Relaxed crystal structures

Li7SbO6 (R3), relaxed in r2SCAN:
{"group": "R3", "cell": {"a": 5.535, "c": 14.513}, "sites": [["Li", "3a", 0, 0, 0], ["Li", "9b", 0.0058, 0.3906, 0.4609], ["Li", "9b", 0.0161, 0.7322, 0.565], ["Sb", "3a", 0, 0, 0.3475], ["O", "9b", 0.0484, 0.6738, 0.0962], ["O", "9b", 0.0573, 0.3538, 0.9325]]}

Li6TeO6 (R-3), relaxed in r2SCAN:
{"group": "R-3", "cell": {"a": 7.889, "c": 6.961}, "sites": [["Li", "18f", 0.3982, 0.0921, 0.0065], ["Te", "3a", 0, 0, 0], ["O", "18f", 0.1608, 0.9358, 0.1592]]}

Li6WO6 (R-3), no spin, relaxed in r2SCAN:
{"group": "R-3", "cell": {"a": 7.804, "c": 6.94}, "sites": [["Li", "18f", 0.4008, 0.0976, 0.0075], ["W", "3a", 0, 0, 0], ["O", "18f", 0.1655, 0.9399, 0.1594]]}
